Relaxed structures: amorphous As24Sb15Ge6Se55

A learned potential made each cell by melting and quenching, and set its density. DFT then relaxed only the atoms.

A cell of the glass (As20Ge5Sb12Se45), relaxed in r2SCAN-D3:
82
Lattice="13.61 0 0 0 13.61 0 0 0 13.61" pbc="T T T"
Se 9.272 12.775 0.466
Se 4.425 0.995 0.915
Sb 2.052 1.923 0.923
Se 5.964 5.898 0.952
Se 12.761 11.011 1.191
Sb 11.621 13.403 1.301
As 1.408 11.786 1.398
Se 7.657 2.78 1.724
Se 10.964 5.3 1.819
As 4.071 7.09 1.859
As 13.45 7.83 2.346
Sb 6.156 10.159 2.308
As 5.391 2.685 2.576
As 8.547 12.78 2.789
Se 0.93 0.16 2.871
Se 2.956 5.192 2.892
As 2.378 10.102 2.94
As 11.119 7.269 3.13
Se 8.534 10.369 3.222
Sb 8.326 4.691 3.453
Se 5.739 7.84 3.51
Ge 0.952 6.165 3.748
Se 10.718 13.22 3.715
As 0.393 9.405 4.21
Se 5.752 1.049 4.305
As 12.809 4.415 4.274
Se 3.702 11.504 4.343
Se 5.972 4.673 4.807
Sb 2.509 0.065 5.09
Se 9.064 2.93 5.26
Se 11.472 6.145 5.271
Se 1.559 7.691 5.484
As 6.74 2.687 5.896
Se 11.32 10.2 5.878
Se 7.855 12.152 6.145
Se 0.002 3.276 6.28
Se 8.135 8.301 6.273
Se 0.716 12.656 6.645
Sb 5.741 9.072 6.835
As 1.585 4.756 7.318
As 8.504 0.396 7.476
Sb 9.274 10.301 7.476
As 12.642 9.137 7.59
Se 4.529 13.424 7.669
Se 10.796 13.393 7.693
Se 3.183 3.026 7.784
Se 5.003 6.922 8.144
Se 2.787 10.084 8.378
Se 10.93 7.731 8.642
Sb 11.203 2.179 8.82
Sb 2.261 12.574 8.772
As 7.139 6.06 9.041
Se 6.536 10.073 9.144
Se 1.176 7.365 9.361
Ge 5.83 12.344 9.352
Se 0.118 1.855 9.478
As 6.334 3.642 9.489
As 4.004 4.507 9.472
As 0.379 5.079 9.531
Se 12.585 10.692 9.508
Se 7.783 13.538 9.817
Se 10.163 4.586 10.124
Ge 11.342 9.015 10.612
Sb 3.913 9.64 10.704
As 6.66 7.094 11.207
Se 10.796 1.046 11.337
Se 4.446 12.157 11.276
Sb 2.101 4.122 11.396
Se 9.531 10.243 11.489
Ge 0.9 7.9 11.641
Ge 13.073 1.799 11.761
Se 6.733 3.357 11.824
Se 1.709 10.041 12.184
As 5.341 5.259 12.331
Se 8.734 6.767 12.343
Se 12.27 7.669 12.343
Sb 10.068 3.585 12.387
Se 1.151 0.349 12.654
Se 2.289 6.324 12.751
Se 12.72 3.689 13.078
As 8.955 8.923 13.441
Se 6.695 9.706 13.404

A cell of the glass (As18Ge5Sb12Se43), relaxed in r2SCAN-D3:
78
Lattice="13.3939 0 0 0 13.3939 0 0 0 13.3939" pbc="T T T"
As 9.666 7.99 0.265
Se 8.529 4.101 0.618
Se 10.759 12.414 0.934
Se 2.808 10.881 1.065
Sb 6.2 5.148 1.277
Se 12.045 5.596 1.263
Sb 12.136 8.266 1.294
Se 0.617 0.429 1.764
As 11.697 1.122 1.772
As 6.035 12.362 1.902
Ge 9.886 5.254 2.207
Se 7.232 10.223 2.185
Se 7.631 0.787 2.321
Se 8.867 7.374 2.442
As 1.582 2.567 2.531
Se 5.398 3.343 2.964
Se 2.733 6.133 3.239
Se 13.035 3.358 3.739
Sb 13.281 10.53 3.891
As 9.375 12.048 3.852
Se 9.617 4.094 4.238
Se 10.76 9.997 4.194
Se 3.87 9.712 4.256
Se 2.718 1.784 4.51
Se 6.394 6.516 4.646
Se 10.786 0.426 4.791
Sb 4.383 4.847 4.801
Ge 2.484 7.872 4.835
Se 0.153 8.233 5.067
Se 7.979 11.804 5.83
Sb 0.577 2.251 5.938
Sb 10.975 5.624 5.889
Sb 5.539 8.554 5.959
Se 0.396 11.934 6.038
Se 5 0.813 6.549
Ge 11.522 12.396 6.544
Se 1.15 4.686 6.64
Se 7.091 3.649 6.927
Se 9.131 7.092 6.934
Se 3.443 7.386 6.972
As 9.737 10.784 7.178
Se 10.913 3.608 7.569
Sb 3.96 12.167 7.759
As 8.183 1.722 7.969
Ge 8.06 5.406 8.206
Se 11.771 0.022 8.756
As 5.895 1.258 8.765
Se 11.993 9.235 8.773
Ge 1.326 4.713 9.01
Se 2.305 0.297 9.103
As 9.626 12.269 9.219
Se 6.015 12.275 9.339
Se 6.238 6.452 9.379
Se 1.089 7.022 9.494
Sb 0.624 11.672 9.523
As 9.947 4.535 9.565
As 12.096 7.066 9.759
Se 8.214 9.36 9.793
As 3.317 3.686 9.995
Se 13.2 3.279 10.145
Se 8.652 2.576 10.189
Sb 10.528 10.184 10.703
Se 2.988 10.367 10.848
As 7.826 7.323 11.004
As 3.832 5.473 11.649
As 1.64 2.899 11.69
Se 13.381 12.455 11.878
Se 13.307 8.568 12.437
Sb 2.55 12.499 12.424
As 9.865 0.365 12.493
Se 5.416 3.877 12.527
Se 6.362 8.242 12.71
Se 1.805 5.009 12.906
Sb 2.486 8.793 12.914
Se 6.22 12.646 12.932
Se 11.31 2.226 13.003
As 7.616 1.272 13.371
As 8.079 9.91 13.368

A cell of the glass (As20Ge5Sb12Se45), relaxed in r2SCAN-D3:
82
Lattice="13.61 0 0 0 13.61 0 0 0 13.61" pbc="T T T"
Se 8.069 12.572 0.145
Se 6.823 9.117 0.164
As 12.753 1.123 0.352
As 6.374 5.539 0.594
Se 4.39 4.136 0.818
Se 10.621 10.392 0.802
Ge 9.031 8.628 0.85
Se 0.918 10.433 1.043
Sb 2.592 8.445 1.309
Se 12.749 3.185 1.826
Ge 4.4 13.398 1.813
Se 9.818 1.383 2.079
Se 4.794 11.093 2.173
As 7.567 4.125 2.265
Se 1.155 6.61 2.316
As 9.586 5.573 2.524
Se 2.302 0.41 2.808
Se 5.996 1.097 2.995
Sb 3.989 5.426 3.148
Se 8.833 7.789 3.1
As 10.779 10.609 3.248
Se 12.433 12.366 3.196
Sb 8.147 13.234 3.266
As 0.527 10.682 3.417
As 11.359 2.251 3.663
Se 12.429 8.951 3.736
Se 6.303 4.565 4.245
Se 2.25 3.895 4.264
As 4.576 11.262 4.557
As 3.109 1.667 4.721
Se 3.769 9.021 4.763
Sb 10.176 4.449 4.871
Se 12.52 5.507 4.904
Se 6.967 10.89 4.98
Se 8.64 0.714 5.583
Se 1.134 1.07 5.974
Ge 7.261 12.66 6.551
Ge 12.163 6.726 6.921
Se 9.806 7.161 6.996
Se 5.245 0.045 7.143
Se 13.383 8.775 7.078
Ge 10.641 10.835 7.125
As 3.29 9.061 7.161
Se 11.728 13.012 7.199
As 2.261 11.3 7.572
As 6.628 6.167 7.713
Sb 1.675 2.609 8.02
Se 5.386 9.755 8.076
Se 4.303 5.864 8.229
Se 8.346 11.585 8.389
Sb 7.142 3.659 8.578
As 4.368 11.903 8.706
Se 12.781 5.557 8.789
As 12.069 11.608 9.082
Se 13.087 2.201 9.307
Se 9.53 4.142 9.367
As 9.738 6.595 9.371
As 9.21 0.009 9.469
Sb 0.616 8.009 9.462
Se 2.85 0.804 9.583
Se 7.475 7.357 9.623
Se 1.813 10.516 9.788
Se 6.987 0.382 10.429
As 4.419 5.764 10.635
Sb 0.551 0.313 10.69
Se 2.385 4.512 10.766
As 5.782 3.712 10.932
Se 12.246 8.977 10.893
Se 10.508 12.287 10.932
Se 12.726 5.299 12.206
As 7.087 10.981 12.241
Se 11.118 1.823 12.291
Se 7.556 4.664 12.271
Se 4.7 11.438 12.395
Se 2.041 7.582 12.504
Sb 6.937 1.111 12.937
Se 1.161 1.799 12.898
Se 9.873 7.095 12.908
As 4.398 0.114 12.969
Sb 12.477 7.82 13.185
Sb 1.673 5.085 13.272
Sb 10.86 4.066 13.599

A cell of the glass (As20Ge5Sb12Se45), relaxed in r2SCAN-D3:
82
Lattice="13.61 0 0 0 13.61 0 0 0 13.61" pbc="T T T"
Sb 3.117 11.28 0.003
Ge 7.078 1.469 0.272
Se 5.874 3.474 0.393
Se 7.371 7.648 0.488
Se 2.508 4.556 0.627
As 9.611 6.709 0.758
Se 2.075 1.196 1.058
Se 12.556 5.531 1.181
Se 1.047 8.078 1.174
Sb 8.284 9.881 1.464
Se 11.426 1.959 1.68
As 2.885 6.628 1.797
Se 10.358 8.525 2.227
As 1.492 3.193 2.34
Se 8.925 4.934 2.262
Se 7.502 0.988 2.521
Ge 11.151 4.16 2.53
Se 3.528 10.773 2.544
As 13.34 7.018 2.929
Sb 3.558 0.491 3.128
Ge 9.86 0.942 3.143
Se 10.523 12.217 3.073
As 1.247 11.092 3.368
Se 1.74 5.962 3.841
Se 3.293 2.929 3.957
Se 1.552 13.145 4.551
Se 12.116 4.626 4.703
Se 9.834 1.856 5.227
Sb 3.553 8.75 5.342
Se 1.134 9.58 5.349
Se 8.466 10.04 5.354
As 9.795 12.057 5.355
As 10.19 5.747 5.529
Se 5.559 1.178 5.716
Se 6.746 7.041 5.912
Se 4.555 11.191 5.974
Sb 7.308 4.407 6.054
Sb 11.149 8.191 6.347
Se 11.918 11.475 6.295
Se 2.008 1.961 6.894
Sb 7.919 0.084 7.162
Se 9.488 4.524 7.502
Se 3.174 7.341 7.489
Sb 7.03 10.714 7.493
As 4.277 1.243 7.66
Ge 5.467 6.749 7.874
Ge 3.752 12.382 7.931
Se 5.613 4.382 8.06
Se 13.08 7.923 8.101
Se 13.112 4.264 8.259
As 1.287 12.22 8.273
As 9.448 7.809 8.379
Se 9.989 0.062 8.89
As 1.195 1.077 8.94
Sb 11.532 11.627 8.918
As 9.294 10.139 9.114
Se 6.799 1.176 9.375
As 12.578 2.176 9.466
As 2.701 4.174 9.602
As 11.476 7.005 9.684
Se 6.185 7.921 9.831
Se 4.91 11.602 9.904
As 0.526 5.178 10.234
Sb 3.901 9.176 10.266
Se 1.196 11.026 10.32
Sb 9.438 3.2 10.537
Se 2.663 1.915 10.669
As 7.665 13.241 11.036
Se 7.955 5.146 11.336
Se 3.872 5.424 11.306
Sb 5.784 3.67 11.412
As 9.201 9.187 11.426
Se 11.537 8.604 11.492
As 13.366 3.187 11.587
Se 12.195 13.529 11.556
As 0.744 12.871 11.971
Se 11.231 4.238 12.061
Se 9.054 1.178 12.435
Se 5.812 13.498 12.662
Se 4.19 9.026 12.862
Se 9.31 11.051 12.9
Se 0.523 11.108 13.606

A cell of the glass (As19Ge4Sb13Se44), relaxed in r2SCAN-D3:
80
Lattice="13.514 0 0 0 13.514 0 0 0 13.514" pbc="T T T"
Ge 4.453 3.514 0.485
Se 11.011 6.267 0.541
Se 4.93 5.832 0.583
As 12.216 2.573 0.805
As 4.116 10.775 1.04
Se 2.151 3.231 1.087
Se 8.608 12.606 1.12
As 11.008 12.643 1.254
Se 2.973 12.902 1.309
Sb 7.361 5.361 1.405
Se 7.912 7.904 1.368
As 0.981 11.495 1.368
As 1.364 5.492 1.458
Se 5.87 2.33 1.961
Se 10.264 2.727 2.206
Se 2.269 9.616 2.191
Se 13.386 1.38 2.562
Se 5.884 11.131 2.637
As 11.145 0.721 3.188
Se 13.496 4.932 3.357
Sb 6.345 8.634 3.365
Se 12.608 8.595 3.872
Sb 4.934 3.742 3.985
Se 6.964 5.426 3.99
Sb 10.158 7.177 4.271
Sb 9.861 11.124 4.4
Se 2.618 7.059 4.589
Se 0.983 11.831 4.805
As 0.377 6.582 5.025
As 8.401 9.035 5.117
Se 8.132 12.81 5.296
Sb 4.282 0.081 5.389
Se 2.115 1.65 5.485
Se 5.94 2.062 5.647
Se 9.105 2.966 5.602
Ge 13.167 10.102 5.73
Se 4.266 10.135 5.8
As 0.173 0.326 6.013
Sb 11.36 4.081 6.168
Ge 2.973 8.327 6.63
Sb 9.881 0.71 6.666
Se 10.458 6.49 6.723
Se 11.14 10.823 6.693
Se 4.157 4.775 7.063
Se 6.516 7.43 7.207
Se 0.739 8.881 7.432
Sb 6.256 10.01 7.629
As 1.869 4.384 7.651
Se 4.92 13.212 7.861
As 1.03 0.353 8.285
Se 11.613 2.966 8.484
Sb 2.82 11.814 8.542
Sb 4.36 7.069 8.593
Se 8.396 0.818 8.829
Se 8.068 4.755 9.026
As 2.765 2.626 9.187
Se 1.307 6.045 9.333
Ge 9.387 2.86 9.451
Se 4.772 9.665 9.67
Se 13.126 12.456 9.669
Se 8.605 8.597 9.97
Se 11.327 6.028 10.271
As 4.197 4.254 10.499
Sb 11.199 8.563 10.52
Se 3.178 12.925 10.842
Se 1.017 2.776 10.854
As 9.107 5.533 11.104
As 1.933 4.898 11.392
Se 10.145 11.746 11.375
As 0.92 13.011 11.649
Se 6.573 11.83 11.658
Se 9.676 3.248 11.774
Se 4.861 2.457 11.952
Sb 8.364 9.999 12.14
As 8.457 13.241 12.267
Se 0.232 7.745 12.598
Se 0.797 10.771 12.556
Se 11.608 0.637 13.005
As 13.14 5.443 13.093
As 11.555 8.504 13.302

A cell of the glass (As20Ge5Sb12Se45), relaxed in r2SCAN-D3:
82
Lattice="13.61 0 0 0 13.61 0 0 0 13.61" pbc="T T T"
Sb 4.157 1.503 0.039
Se 11.701 4.108 0.712
Se 5.434 4.486 0.791
As 7.224 2.852 1.65
Se 6.539 12.862 1.55
Se 13.448 0.19 1.722
Se 5.271 9.007 1.936
Sb 11.644 11.757 1.883
Se 2.525 11.241 1.979
As 1.254 9.228 2.263
As 12.312 5.716 2.388
Se 3.226 1.077 2.472
Se 9.473 1.254 2.711
As 10.83 7.735 2.779
Se 8.195 4.692 2.9
Ge 6.381 10.871 2.855
Se 1.537 4.448 3.033
Sb 3.304 6.309 2.997
As 8.343 7.941 3.055
Ge 5.206 0.111 3.356
Se 8.629 10.307 3.435
As 1.105 12.507 3.418
As 13.203 10.521 3.638
Ge 9.801 3.297 3.91
Se 11.992 4.097 4.131
Se 2.13 8.235 4.313
Se 6.167 1.835 4.613
Se 5.172 11.776 4.704
Se 11.427 12.826 4.76
Se 11.832 7.861 4.933
Se 4.554 5.242 5.026
Sb 8.404 0.465 5.071
Sb 2.739 3.378 5.127
Se 7.396 7.365 5.211
Se 9.411 2.595 6.153
As 10.37 6.4 6.221
As 8.979 8.363 6.75
As 12.588 12.701 6.804
Se 1.196 4.451 6.946
As 1.816 10.272 7.285
Sb 4.388 7.745 7.381
As 1.696 7.806 7.452
Se 13.062 10.379 7.481
Se 4.004 2.201 7.701
Se 10.504 12.589 8.008
Se 11.844 6.499 8.12
Se 6.291 10.922 8.187
Se 7.453 0.623 8.332
Sb 6.344 3.022 8.427
Se 8.106 7.316 8.746
Sb 2.698 4.096 9.036
Se 4.717 5.794 9.024
Se 12.209 2.248 9.245
As 5.655 12.949 9.292
As 4.793 9.516 9.476
Se 2.737 10.738 9.529
Se 1.128 7.077 9.71
Ge 10.282 7.243 9.745
Ge 11.477 0.062 9.848
As 0.785 1.544 10.007
Se 0.125 12.811 10.082
Se 11.161 9.335 10.512
Se 5.335 2.901 10.84
As 8.715 11.733 11.01
Se 6.552 12.645 11.525
Se 10.057 5.834 11.623
Sb 1.645 8.532 11.811
Se 10.138 13.565 11.768
Sb 12.546 5.085 12.061
Sb 6.794 4.602 12.216
Se 7.426 8.693 12.311
As 0.285 1.907 12.418
Se 3.095 13.082 12.43
Se 3.883 7.395 12.558
As 10.738 9.08 12.874
As 0.756 13.132 12.928
Sb 5.114 9.64 12.989
Se 8.402 2.809 13.161
Se 2.176 3.131 13.168
As 8.702 10.543 13.178
Se 0.117 6.979 13.324
Se 12.536 10.633 13.291
